Relaxed surfaces of TiSiAs (P4/nmm)

Miller indices refer to the conventional cell with roughly a = 3.5 Å, c = 7.8 Å. A slab's termination, or an adsorbate's site, needn't be the most stable one. Unless it was free, the lattice is the bulk crystal's, which may come from another functional.

A (001) slab (2 As, 2 Si and 2 Ti atoms), relaxed in RPBE:
6
Lattice="3.5015 0 0 0 3.5015 0 0 0 20.7986" pbc="T T F"
As 2.626 2.626 7.53
Ti 0.875 0.875 8.362
Si 2.626 0.875 10.399
Si 0.875 2.626 10.399
Ti 2.626 2.626 12.437
As 0.875 0.875 13.269

A (001) slab with O added as an adsorbate (4 As, 1 O, 4 Si and 4 Ti atoms), relaxed in RPBE with the first 8 atoms held:
13
Lattice="3.5015 3.5015 0 -3.5015 3.5015 0 0 0 20.7986" pbc="T T F"
As -0.875 2.626 6.28
As 2.626 2.626 6.28
Ti 0.875 0.875 7.112
Ti 0.875 4.377 7.112
Si -0.875 0.875 9.149
Si -2.626 2.626 9.149
Si 0.875 2.626 9.149
Si -0.875 4.377 9.149
Ti -0.949 2.432 11.258
Ti 2.552 2.82 11.258
O 1.682 4.377 11.907
As -2.524 4.377 12.297
As -0.392 4.377 13.212

A (001) slab (4 As, 4 Si and 4 Ti atoms), relaxed in RPBE with the first 8 atoms held:
12
Lattice="3.5015 3.5015 0 -3.5015 3.5015 0 0 0 20.7986" pbc="T T F"
As -0.875 2.626 6.28
As 2.626 2.626 6.28
Ti 0.875 0.875 7.112
Ti 0.875 4.377 7.112
Si -0.875 0.875 9.149
Si -2.626 2.626 9.149
Si 0.875 2.626 9.149
Si -0.875 4.377 9.149
Ti -0.868 2.646 11.139
Ti -0.868 6.108 11.139
As 0.839 0.875 12.113
As -0.236 4.377 12.934
